Relaxed structures from a DFT study of these cases:
- tetrakis(ethylmethylamido)hafnium adsorbed on a full inhibitor layer of butanethiol (bound by BuSH → C4H9S* + ½ H2; 6.1 per nm²) on bare Cu(111)
- the reaction [C4H9S]* + Hf(NEtMe)4 → NEtMe* + [C4H9S]Hf(NEtMe)3* (Hf(NEtMe)4 = tetrakis(ethylmethylamido)hafnium) at a full inhibitor layer of butanethiol (bound by BuSH → C4H9S* + ½ H2; 6.1 per nm²) on bare Cu(111)
- the reaction Hf(NEtMe)4 → Hf(NEtMe)3* + NEtMe* (Hf(NEtMe)4 = tetrakis(ethylmethylamido)hafnium) at a full inhibitor layer of butanethiol (bound by BuSH → C4H9S* + ½ H2; 6.1 per nm²) on bare Cu(111)
- the reaction Hf(NEtMe)4 → C12H31HfN4* + H* (by C-H scission; Hf(NEtMe)4 = tetrakis(ethylmethylamido)hafnium) at a full inhibitor layer of butanethiol (bound by BuSH → C4H9S* + ½ H2; 6.1 per nm²) on bare Cu(111)
- tetrakis(ethylmethylamido)hafnium adsorbed on a full inhibitor layer of butanethiol (bound by BuSH → C4H9S* + ½ H2; 6.1 per nm²), less one molecule per cell, on bare Cu(111)
- the reaction Hf(NEtMe)4 → C12H31HfN4* + H* (by C-H scission; Hf(NEtMe)4 = tetrakis(ethylmethylamido)hafnium) at a full inhibitor layer of butanethiol (bound by BuSH → C4H9S* + ½ H2; 6.1 per nm²), less one molecule per cell, on bare Cu(111)
- the reaction [C4H9S]* + Hf(NEtMe)4 → NEtMe* + [C4H9S]Hf(NEtMe)3* (Hf(NEtMe)4 = tetrakis(ethylmethylamido)hafnium) at a full inhibitor layer of butanethiol (bound by BuSH → C4H9S* + ½ H2; 6.1 per nm²), less one molecule per cell, on bare Cu(111)
- the reaction Hf(NEtMe)4 → Hf(NEtMe)3* + NEtMe* (Hf(NEtMe)4 = tetrakis(ethylmethylamido)hafnium) at a full inhibitor layer of butanethiol (bound by BuSH → C4H9S* + ½ H2; 6.1 per nm²), less one molecule per cell, on bare Cu(111)

They can include metastable forms and reference structures, such as a clean host or a free molecule. Learned potentials proposed many of the starting structures, and made any amorphous part.

A slab (C48Cu108H113HfN4S9), relaxed in r2SCAN+rVV10 with the first 54 atoms held:
283
Lattice="13.0813 0 0 -6.5407 11.3288 0 0 0 35" pbc="T T F"
Cu 2.907 0 6
Cu 7.267 0 6
Cu 11.628 0 6
Cu 0.727 1.259 6
Cu 5.087 1.259 6
Cu 9.448 1.259 6
Cu -1.454 2.518 6
Cu 2.907 2.518 6
Cu 7.267 2.518 6
Cu 0.727 3.776 6
Cu 5.087 3.776 6
Cu 9.448 3.776 6
Cu -1.454 5.035 6
Cu 2.907 5.035 6
Cu 7.267 5.035 6
Cu -3.634 6.294 6
Cu 0.727 6.294 6
Cu 5.087 6.294 6
Cu -1.454 7.553 6
Cu 2.907 7.553 6
Cu 7.267 7.553 6
Cu -3.634 8.811 6
Cu 0.727 8.811 6
Cu 5.087 8.811 6
Cu -5.814 10.07 6
Cu -1.453 10.07 6
Cu 2.907 10.07 6
Cu 1.454 0 8.055
Cu 5.814 0 8.055
Cu 10.174 0 8.055
Cu -0.727 1.259 8.055
Cu 3.634 1.259 8.055
Cu 7.994 1.259 8.055
Cu 1.454 2.518 8.055
Cu 5.814 2.518 8.055
Cu 10.174 2.518 8.055
Cu -0.727 3.776 8.055
Cu 3.634 3.776 8.055
Cu 7.994 3.776 8.055
Cu -2.907 5.035 8.055
Cu 1.454 5.035 8.055
Cu 5.814 5.035 8.055
Cu -0.727 6.294 8.055
Cu 3.634 6.294 8.055
Cu 7.994 6.294 8.055
Cu -2.907 7.553 8.055
Cu 1.454 7.553 8.055
Cu 5.814 7.553 8.055
Cu -5.087 8.811 8.055
Cu -0.727 8.811 8.055
Cu 3.634 8.811 8.055
Cu -2.907 10.07 8.055
Cu 1.454 10.07 8.055
Cu 5.814 10.07 8.055
Cu 6.509 1.226 10.111
Cu 2.153 1.254 10.11
Cu 10.898 1.255 10.104
Cu -0.01 2.519 10.086
Cu 4.358 2.496 10.121
Cu 8.725 2.531 10.082
Cu 2.188 3.748 10.108
Cu -2.181 3.781 10.1
Cu 6.533 3.759 10.083
Cu -0.014 5.037 10.129
Cu 4.355 5.008 10.148
Cu 8.715 5.038 10.144
Cu -2.169 6.332 10.115
Cu 2.182 6.281 10.107
Cu 6.549 6.285 10.104
Cu -4.351 7.545 10.101
Cu 0.004 7.535 10.104
Cu 4.367 7.514 10.095
Cu -2.192 8.829 10.123
Cu 2.19 8.79 10.11
Cu 6.525 8.792 10.127
Cu -4.365 10.066 10.079
Cu -0.032 10.059 10.075
Cu 4.357 10.066 10.091
Cu -2.187 11.301 10.127
Cu 2.163 11.293 10.106
Cu 6.533 11.308 10.095
Cu 9.421 1.246 12.088
Cu 0.677 1.269 12.146
Cu 7.291 2.447 12.092
Cu -1.471 2.596 12.139
Cu 0.718 3.741 12.108
Cu 2.931 7.495 12.142
Cu 7.275 7.483 12.149
Cu -3.624 8.841 12.125
Cu 0.788 8.832 12.068
Cu 5.083 8.799 12.135
Cu -5.831 10.103 12.139
Cu -3.699 11.301 12.083
Cu 0.708 11.286 12.142
Cu 5.077 11.282 12.133
Cu 5.155 1.206 12.175
Cu 2.895 2.497 12.178
Cu 5.12 3.682 12.17
Cu 9.42 3.692 12.17
Cu 2.934 4.997 12.165
Cu 7.281 4.978 12.164
Cu -1.456 5.089 12.153
Cu 0.727 6.336 12.175
Cu 5.105 6.314 12.161
Cu -3.601 6.373 12.156
Cu -1.432 7.654 12.176
Cu 2.903 10.145 12.169
S -0.722 9.285 13.64
S 3.703 1.187 13.873
S 12.178 1.291 13.899
S 10.088 5.048 13.903
S 1.496 5.097 13.941
S 5.776 5.057 13.943
S 7.983 8.82 13.898
S 3.581 8.867 13.92
H 9.267 0.993 14.646
H 0.292 7.515 14.939
C 0.162 8.589 15.098
H 1.16 9.035 15.081
H 5.451 9.863 15.076
H 0.902 2.218 15.202
H 7.468 6.173 15.241
H -3.238 9.665 15.179
H 0.859 0.444 15.294
C 0.249 1.35 15.338
H 8.608 2.467 15.342
H -1.147 4.294 15.262
H 3.465 5.254 15.326
H -1.299 6.056 15.278
H -3.376 7.898 15.285
H 5.385 8.109 15.305
C -3.933 8.838 15.34
C 4.791 9.026 15.315
H 6.878 0.69 15.37
C 3.986 2.151 15.427
H 5.018 2.506 15.387
H 3.324 3.019 15.378
H 7.588 4.417 15.397
C -1.856 5.12 15.363
C 6.893 5.258 15.411
C 2.456 5.661 15.425
H 2.526 6.75 15.351
C 8.883 1.434 15.572
C 7.698 0.645 16.099
H 1.427 10.915 16.174
H 9.712 1.455 16.282
C -0.534 8.879 16.413
H -0.84 9.931 16.446
H -1.453 8.29 16.489
H 11.804 0.605 16.648
H 2.709 0.875 16.588
C -0.569 1.441 16.614
H -1.177 2.354 16.587
H 9.655 5.826 16.645
C -4.707 8.977 16.638
C 4.066 9.221 16.633
H -5.27 9.917 16.619
H 3.534 10.18 16.619
H 4.404 0.456 16.673
C 3.712 1.305 16.655
H 1.638 4.123 16.682
H 9.9 4.09 16.702
C -2.652 5.05 16.653
C 1.768 5.213 16.698
C 6.091 5.308 16.698
H 0.757 5.629 16.729
H 5.409 6.166 16.675
H 7.624 8.18 16.701
H 3.3 8.446 16.742
H 5.456 4.417 16.765
H 6.997 2.211 17.41
C 7.187 1.131 17.454
H 0.707 7.531 17.528
H 1.289 9.175 17.502
C 0.379 8.572 17.593
H 6.229 0.655 17.683
H 5.772 9.942 17.741
H 1.028 2.24 17.805
H -1.26 6.185 17.833
H 5.548 8.211 17.819
C 5.007 9.164 17.833
H -3.065 9.743 17.799
H 0.863 0.501 17.902
C 0.29 1.433 17.867
C 3.839 2.122 17.937
H 3.153 2.973 17.882
H -0.99 4.458 17.888
H 7.662 4.529 17.948
H 3.519 5.129 17.945
C -1.777 5.22 17.89
C 6.981 5.387 17.936
H 7.62 6.275 17.866
H 2.74 6.691 17.928
H -3.244 8.004 17.878
C -3.81 8.944 17.872
H 4.844 2.551 17.996
C 2.539 5.614 17.954
H 9.087 1.353 18.521
C 8.127 0.838 18.612
H 1.772 11.095 18.701
C -0.262 8.821 18.947
H -0.608 9.857 19.043
C -0.524 1.585 19.142
H -1.097 2.516 19.127
H -1.134 8.182 19.111
H 2.534 0.96 19.237
C 3.563 1.32 19.197
C -2.571 5.142 19.188
C 1.797 5.263 19.237
C 6.19 5.426 19.238
H -3.318 5.939 19.243
C -4.574 9.08 19.183
C 4.279 9.315 19.161
H -5.168 9.999 19.201
H 3.787 10.289 19.231
H 4.209 0.439 19.262
H 11.846 0.763 19.264
H 1.565 4.195 19.282
H 9.979 4.189 19.267
H 0.851 5.807 19.307
H 5.499 6.275 19.256
H 7.818 8.243 19.331
H 3.507 8.547 19.276
H 5.602 4.513 19.369
H 0.445 8.634 19.759
H 0.117 1.605 20.026
H -3.887 9.121 20.032
H 4.964 9.23 20.007
H 3.742 1.922 20.092
H -1.921 5.234 20.061
H 2.391 5.509 20.121
H 6.853 5.515 20.101
S 7.376 1.433 20.193
Cu 5.939 0.104 21.02
H 11.208 2.739 21.237
H 2.318 9.681 21.236
H 9.533 3.107 21.595
H -0.997 8.543 21.55
H 3.5 7.577 21.709
N -1.877 10.425 21.806
H 12.147 0.576 21.986
C 10.457 2.713 22.04
H 3.432 0.737 22.125
H 1.253 8.548 22.056
H -2.628 8.509 22.234
C -1.671 9.062 22.234
C 2.142 9.182 22.205
H 7.177 4.269 22.328
N 10.225 1.329 22.446
H -3.877 10.509 22.421
Hf 8.276 0.757 22.49
C 3.337 8.288 22.521
H 4.25 8.872 22.649
C -2.934 11.073 22.555
H 5.721 2.286 22.707
C 11.437 0.634 22.824
H -2.069 4.666 22.787
H 5.608 4.754 22.986
H 4.656 10.947 23.136
C 10.888 3.649 23.166
C 6.532 4.215 23.208
H -1.251 8.957 23.248
N 1.851 10.207 23.196
H 3.167 7.715 23.434
C 6.238 2.758 23.555
H -1.243 3.342 23.606
H 11.959 1.119 23.659
N 7.431 1.976 23.862
H 10.134 3.667 23.955
H 7.032 4.732 24.028
C -2.674 11.222 24.057
H 4.829 0.385 24.223
H 5.535 2.705 24.399
H 3.082 0.486 24.533
H 0.751 8.92 24.454
C 1.528 9.695 24.511
H -2.645 10.252 24.556
H 2.397 9.259 25.018
H 1.145 10.502 25.139
C 7.985 2.251 25.172
H 8.901 1.675 25.325
H 8.24 3.309 25.316
H 7.277 1.972 25.967

A slab (C48Cu108H113HfN4S9), relaxed in r2SCAN+rVV10 with the first 54 atoms held:
283
Lattice="13.0813 0 0 -6.5407 11.3288 0 0 0 35" pbc="T T F"
Cu 2.907 0 6
Cu 7.267 0 6
Cu 11.628 0 6
Cu 0.727 1.259 6
Cu 5.087 1.259 6
Cu 9.448 1.259 6
Cu -1.454 2.518 6
Cu 2.907 2.518 6
Cu 7.267 2.518 6
Cu 0.727 3.776 6
Cu 5.087 3.776 6
Cu 9.448 3.776 6
Cu -1.454 5.035 6
Cu 2.907 5.035 6
Cu 7.267 5.035 6
Cu -3.634 6.294 6
Cu 0.727 6.294 6
Cu 5.087 6.294 6
Cu -1.454 7.553 6
Cu 2.907 7.553 6
Cu 7.267 7.553 6
Cu -3.634 8.811 6
Cu 0.727 8.811 6
Cu 5.087 8.811 6
Cu -5.814 10.07 6
Cu -1.453 10.07 6
Cu 2.907 10.07 6
Cu 1.454 0 8.055
Cu 5.814 0 8.055
Cu 10.174 0 8.055
Cu -0.727 1.259 8.055
Cu 3.634 1.259 8.055
Cu 7.994 1.259 8.055
Cu 1.454 2.518 8.055
Cu 5.814 2.518 8.055
Cu 10.174 2.518 8.055
Cu -0.727 3.776 8.055
Cu 3.634 3.776 8.055
Cu 7.994 3.776 8.055
Cu -2.907 5.035 8.055
Cu 1.454 5.035 8.055
Cu 5.814 5.035 8.055
Cu -0.727 6.294 8.055
Cu 3.634 6.294 8.055
Cu 7.994 6.294 8.055
Cu -2.907 7.553 8.055
Cu 1.454 7.553 8.055
Cu 5.814 7.553 8.055
Cu -5.087 8.811 8.055
Cu -0.727 8.811 8.055
Cu 3.634 8.811 8.055
Cu -2.907 10.07 8.055
Cu 1.454 10.07 8.055
Cu 5.814 10.07 8.055
Cu 6.514 1.222 10.112
Cu 2.165 1.253 10.079
Cu 10.888 1.254 10.098
Cu -0.018 2.533 10.081
Cu 4.354 2.489 10.095
Cu 8.73 2.533 10.086
Cu -2.178 3.777 10.107
Cu 2.188 3.752 10.106
Cu 6.539 3.768 10.08
Cu -0.018 5.042 10.131
Cu 4.346 5.024 10.126
Cu 8.725 5.041 10.141
Cu -2.163 6.338 10.115
Cu 2.173 6.276 10.092
Cu 6.55 6.286 10.117
Cu -4.353 7.548 10.099
Cu 0.003 7.539 10.102
Cu 4.381 7.522 10.11
Cu -2.195 8.828 10.124
Cu 2.198 8.794 10.093
Cu 6.53 8.794 10.125
Cu -4.365 10.075 10.075
Cu -0.031 10.054 10.07
Cu 4.362 10.077 10.13
Cu -2.184 11.297 10.141
Cu 2.16 11.28 10.127
Cu 6.512 11.311 10.102
Cu 2.828 0.001 12.091
Cu 9.384 1.225 12.083
Cu 0.692 1.288 12.07
Cu 7.277 2.462 12.081
Cu 0.708 3.744 12.115
Cu 5.079 3.712 12.091
Cu -3.572 6.404 12.149
Cu 2.916 7.493 12.087
Cu 0.804 8.817 12.055
Cu -3.642 8.864 12.118
Cu -5.844 10.154 12.128
Cu 11.617 0.025 12.22
Cu 5.147 1.248 12.17
Cu 2.884 2.498 12.169
Cu -1.447 2.561 12.155
Cu 9.441 3.681 12.173
Cu 2.911 5.004 12.165
Cu 7.316 4.984 12.164
Cu -1.476 5.084 12.161
Cu 0.705 6.343 12.176
Cu 5.092 6.279 12.196
Cu 7.282 7.483 12.152
Cu -1.424 7.697 12.197
Cu 5.121 8.806 12.156
Cu 2.909 10.102 12.212
Cu 0.672 11.261 12.166
S -0.669 9.431 13.602
S 3.71 1.193 13.88
S 1.468 5.123 13.942
S 9.932 5.073 13.912
S 3.73 8.857 13.941
S 7.909 8.878 13.872
S 5.924 5.08 13.951
S 11.518 1.392 14.056
H 8.386 1.01 14.612
H 0.552 2.244 14.893
H 0.581 7.874 14.972
H 0.455 0.478 15.053
C 0.244 8.904 15.119
H -3.261 9.674 15.112
C -0.098 1.413 15.187
H 4.645 2.933 15.238
H -1.23 4.315 15.17
H 7.622 6.232 15.205
H 1.135 9.537 15.157
C -1.953 5.12 15.321
H 3.426 5.169 15.35
H -1.42 6.073 15.258
H 2.638 6.749 15.281
H -3.508 7.924 15.306
C -4.006 8.899 15.309
H 5.581 9.611 15.288
H 6.839 0.684 15.392
C 3.795 2.261 15.383
H 7.53 2.312 15.428
H 2.877 2.856 15.397
C 2.462 5.679 15.406
C 6.568 6.027 15.405
H 6.025 6.975 15.417
C 4.499 9.621 15.444
C 7.774 1.246 15.488
H 4.161 10.659 15.453
H -1.398 8.323 16.385
C -0.573 9.044 16.392
H -1.035 10.037 16.427
H -5.253 10.133 16.535
H 4.81 0.778 16.555
C 3.927 1.42 16.635
C -0.613 1.573 16.608
H 6.966 4.316 16.637
C -2.713 4.974 16.628
C -4.771 9.151 16.595
H 3.063 0.75 16.713
H -1.179 2.509 16.679
H 9.883 3.989 16.651
H 1.476 4.285 16.706
C 6.373 5.238 16.685
C 1.709 5.356 16.681
H 9.559 5.713 16.66
H 0.74 5.868 16.668
H 4.457 7.846 16.661
H 7.503 8.419 16.689
H 2.998 8.809 16.741
C 4.091 8.879 16.701
H 11.751 0.773 16.815
C 8.514 0.904 16.772
H 9.458 1.461 16.808
H 5.326 4.926 16.766
H 2.25 11.172 16.761
H 1.194 2.347 17.496
H 1.03 0.61 17.604
H 0.788 7.86 17.559
C 0.293 8.834 17.63
H 1.096 9.58 17.622
C 0.47 1.547 17.678
H -3.078 9.836 17.731
H -0.977 4.453 17.793
H -1.383 6.152 17.837
C -3.873 9.091 17.827
C 4.032 2.286 17.886
H 4.992 2.814 17.878
H 3.259 3.062 17.852
C -1.822 5.147 17.853
H 3.456 5.249 17.934
C 2.479 5.743 17.939
C 6.754 6.037 17.928
H 7.806 6.336 17.862
H 2.687 6.815 17.92
H 6.178 6.969 17.942
H -3.37 8.116 17.855
H 5.693 9.649 17.924
H 6.737 0.687 17.985
C 7.702 1.204 18.028
C 4.601 9.56 17.968
H 4.213 10.584 18.003
H 7.476 2.276 18.067
C -0.46 8.927 18.949
H -1.229 8.155 19.035
C -0.118 1.68 19.075
C -4.623 9.312 19.133
H -0.959 9.893 19.069
H -5.15 10.271 19.131
H 4.647 0.7 19.238
H 2.915 0.996 19.229
C 3.89 1.485 19.169
H -0.65 2.629 19.188
H 10.053 3.936 19.192
C -2.577 4.934 19.158
C 6.519 5.268 19.222
C 1.727 5.389 19.216
C 4.192 8.827 19.239
C 8.432 0.798 19.298
H 12.245 0.877 19.265
H 9.433 1.238 19.333
H 1.514 4.317 19.265
H 7.104 4.346 19.251
H 5.466 4.989 19.328
H 9.695 5.661 19.27
H 0.771 5.918 19.266
H 4.587 7.808 19.261
H 7.715 8.529 19.303
H 3.101 8.753 19.313
H 1.994 11.041 19.365
H 0.221 8.808 19.796
H 0.649 1.634 19.853
H -1.919 5.032 20.025
H -3.933 9.323 19.98
H 4.006 2.119 20.051
H 2.303 5.654 20.106
H 6.796 5.862 20.096
H 4.556 9.343 20.13
S 7.56 1.425 20.804
H 11.161 2.235 21.13
H 5.624 11.271 21.432
Cu 6.01 0.149 21.468
H 2.515 9.621 21.478
H 3.36 7.361 21.717
H -1.139 8.629 21.857
H 1.164 8.577 21.896
H -4.071 10.74 21.89
H -2.905 8.643 21.963
N -1.982 10.538 21.998
H 3.376 0.913 22.056
C 10.913 2.167 22.2
H 10.016 2.788 22.337
C 2.092 9.014 22.299
C -1.985 9.136 22.327
C -3.202 11.203 22.401
C 5.149 11.197 22.42
N 10.577 0.786 22.546
C 3.065 7.886 22.628
H 4.802 10.172 22.554
H -0.075 2.271 22.776
H -0.907 3.824 22.777
Hf 8.616 0.51 22.929
C -1.021 2.763 23.009
H 3.965 8.268 23.114
H 12.47 0.049 23.169
H 5.767 2.872 23.267
H 2.604 7.158 23.297
H -1.931 8.92 23.408
N 1.788 9.904 23.41
C -3.495 11.193 23.905
H 2.159 0.464 24.13
H -1.199 2.66 24.081
H 0.288 8.661 24.219
H 6.262 0.649 24.253
C 5.711 2.714 24.347
H -3.68 10.182 24.272
N 8.026 1.761 24.384
H 3.891 0.273 24.463
C 1.158 9.251 24.537
H 4.675 2.491 24.608
C 6.626 1.564 24.752
H 5.989 3.643 24.847
H 8.269 3.823 24.833
H 9.743 2.851 24.862
C 8.678 2.839 25.094
H 1.845 8.579 25.064
H 0.814 9.997 25.256
H 6.548 1.379 25.835
H 8.572 2.715 26.18

A slab (C36Cu108H81S9), relaxed in r2SCAN+rVV10 with the first 54 atoms held:
234
Lattice="13.0813 0 0 -6.5407 11.3288 0 0 0 27.5" pbc="T T F"
Cu 2.907 0 6
Cu 7.267 0 6
Cu 11.628 0 6
Cu 0.727 1.259 6
Cu 5.087 1.259 6
Cu 9.448 1.259 6
Cu -1.454 2.518 6
Cu 2.907 2.518 6
Cu 7.267 2.518 6
Cu 0.727 3.776 6
Cu 5.087 3.776 6
Cu 9.448 3.776 6
Cu -1.454 5.035 6
Cu 2.907 5.035 6
Cu 7.267 5.035 6
Cu -3.634 6.294 6
Cu 0.727 6.294 6
Cu 5.087 6.294 6
Cu -1.454 7.553 6
Cu 2.907 7.553 6
Cu 7.267 7.553 6
Cu -3.634 8.811 6
Cu 0.727 8.811 6
Cu 5.087 8.811 6
Cu -5.814 10.07 6
Cu -1.453 10.07 6
Cu 2.907 10.07 6
Cu 1.454 0 8.055
Cu 5.814 0 8.055
Cu 10.174 0 8.055
Cu -0.727 1.259 8.055
Cu 3.634 1.259 8.055
Cu 7.994 1.259 8.055
Cu 1.454 2.518 8.055
Cu 5.814 2.518 8.055
Cu 10.174 2.518 8.055
Cu -0.727 3.776 8.055
Cu 3.634 3.776 8.055
Cu 7.994 3.776 8.055
Cu -2.907 5.035 8.055
Cu 1.454 5.035 8.055
Cu 5.814 5.035 8.055
Cu -0.727 6.294 8.055
Cu 3.634 6.294 8.055
Cu 7.994 6.294 8.055
Cu -2.907 7.553 8.055
Cu 1.454 7.553 8.055
Cu 5.814 7.553 8.055
Cu -5.087 8.811 8.055
Cu -0.727 8.811 8.055
Cu 3.634 8.811 8.055
Cu -2.907 10.07 8.055
Cu 1.454 10.07 8.055
Cu 5.814 10.07 8.055
Cu 2.165 1.247 10.08
Cu 6.513 1.224 10.102
Cu 10.889 1.251 10.094
Cu -0.017 2.529 10.085
Cu 4.35 2.49 10.093
Cu 8.732 2.531 10.086
Cu 2.187 3.746 10.109
Cu -2.178 3.772 10.104
Cu 6.535 3.767 10.079
Cu -0.016 5.038 10.136
Cu 4.344 5.022 10.125
Cu 8.722 5.038 10.138
Cu -2.165 6.331 10.118
Cu 2.173 6.275 10.095
Cu 6.547 6.284 10.117
Cu -4.353 7.542 10.102
Cu 0.003 7.536 10.108
Cu 4.376 7.52 10.109
Cu -2.194 8.824 10.128
Cu 2.191 8.793 10.103
Cu 6.528 8.791 10.127
Cu -4.365 10.07 10.081
Cu -0.033 10.052 10.069
Cu 4.36 10.074 10.126
Cu -2.188 11.293 10.145
Cu 2.165 11.282 10.12
Cu 6.512 11.306 10.105
Cu 9.391 1.229 12.08
Cu 0.692 1.279 12.073
Cu 7.279 2.47 12.069
Cu 0.712 3.73 12.128
Cu 5.074 3.708 12.093
Cu 2.911 7.488 12.098
Cu 0.788 8.824 12.07
Cu -3.639 8.854 12.119
Cu -5.853 10.145 12.138
Cu -3.724 11.324 12.104
Cu 0.682 11.271 12.13
Cu 11.614 0.024 12.218
Cu 5.153 1.252 12.154
Cu 2.891 2.481 12.175
Cu -1.443 2.555 12.157
Cu 9.449 3.689 12.175
Cu 2.908 4.995 12.163
Cu 7.313 4.984 12.163
Cu -1.479 5.071 12.161
Cu 0.706 6.336 12.179
Cu 5.087 6.282 12.192
Cu -3.579 6.387 12.154
Cu 7.276 7.482 12.151
Cu -1.43 7.663 12.198
Cu 5.107 8.805 12.154
Cu 2.9 10.106 12.208
S -0.696 9.331 13.647
S 3.744 1.125 13.877
S 1.462 5.1 13.943
S 5.9 5.065 13.934
S 9.86 5.081 13.942
S 3.7 8.851 13.939
S 7.928 8.867 13.874
S 11.392 1.386 14.046
H 8.032 1.449 14.32
H 0.456 2.129 14.908
H 0.523 7.737 15.011
H -1.401 6.123 15.137
H -3.276 9.702 15.136
H 0.206 0.392 15.178
H 6.842 0.503 15.215
C -0.268 1.377 15.234
H -1.276 4.359 15.183
H 7.526 6.315 15.183
C 0.217 8.777 15.152
H 1.127 9.384 15.183
C 7.477 1.394 15.266
H 6.82 2.269 15.302
H 4.499 2.909 15.284
H 3.453 5.081 15.316
C -1.965 5.2 15.295
H 2.693 6.678 15.277
H -3.464 7.941 15.291
C -3.994 8.898 15.316
H 5.643 9.383 15.263
C 3.684 2.188 15.386
H 2.734 2.729 15.362
C 2.5 5.609 15.395
C 6.514 5.982 15.421
C 4.573 9.536 15.424
H 4.369 10.609 15.408
H 5.869 6.858 15.525
H 9.097 0.482 16.341
C 8.432 1.35 16.444
H 9.09 2.227 16.416
H -1.44 8.261 16.427
C -0.591 8.951 16.428
H 7.191 4.268 16.515
H -1.015 9.962 16.46
H 4.722 0.734 16.575
C 3.813 1.342 16.638
C -0.802 1.669 16.627
C 6.484 5.095 16.65
C -2.679 5.188 16.636
H -3.435 5.982 16.647
C -4.771 9.095 16.604
H -5.289 10.06 16.564
H 2.967 0.644 16.687
H -1.21 2.686 16.651
H 1.531 4.217 16.713
H 9.852 4.246 16.747
C 1.763 5.289 16.679
H 0.793 5.796 16.67
H 4.312 7.814 16.687
H 7.53 8.332 16.68
C 4.085 8.886 16.703
H 11.43 1.01 16.833
H 5.49 4.642 16.751
H 2.994 8.966 16.756
H 1.079 2.181 17.536
H 0.75 7.737 17.61
H 0.654 0.491 17.676
C 0.24 1.504 17.726
H -1.196 6.32 17.695
C 0.274 8.72 17.664
H 1.092 9.45 17.66
H 7.08 0.374 17.797
C 7.713 1.275 17.783
H -0.961 4.593 17.791
C -1.731 5.371 17.816
H 7.8 6.33 17.822
H -3.335 8.09 17.843
C -3.882 9.04 17.842
H -3.126 9.829 17.775
H 7.021 2.117 17.898
C 3.855 2.191 17.905
H 4.773 2.788 17.907
H 3.027 2.907 17.887
H 3.524 5.2 17.92
C 2.542 5.686 17.93
C 6.817 5.859 17.928
H 2.74 6.761 17.905
H 5.792 9.404 17.907
C 4.705 9.523 17.944
H 4.518 10.6 17.921
H 6.099 6.679 18.055
H 9.428 0.465 18.804
C 8.664 1.23 18.969
C -0.487 8.832 18.981
H -1.067 9.79 19.033
C -0.329 1.756 19.116
H 9.193 2.185 19.062
H 7.541 4.157 19.065
H -1.252 8.066 19.121
C -4.661 9.18 19.144
H 2.877 0.741 19.184
C 3.781 1.357 19.174
H -0.741 2.765 19.198
C 6.812 4.965 19.16
C -2.448 5.344 19.159
C 1.802 5.332 19.214
H -3.199 6.136 19.227
C 4.166 8.945 19.246
H -5.213 10.123 19.175
H 4.649 0.695 19.255
H 11.943 1.057 19.343
H 1.606 4.258 19.275
H 10.114 4.394 19.306
H 5.834 4.5 19.31
H 0.834 5.84 19.261
H 4.37 7.873 19.322
H 7.695 8.371 19.258
H 3.083 9.084 19.321
H 0.434 1.645 19.89
H 0.2 8.689 19.858
H -1.751 5.468 19.991
H -3.998 9.159 20.012
Cu 0.303 10.516 20.034
H 3.777 1.98 20.069
H 7.054 5.524 20.067
H 2.374 5.619 20.099
H 4.614 9.433 20.114
S 7.855 0.93 20.591
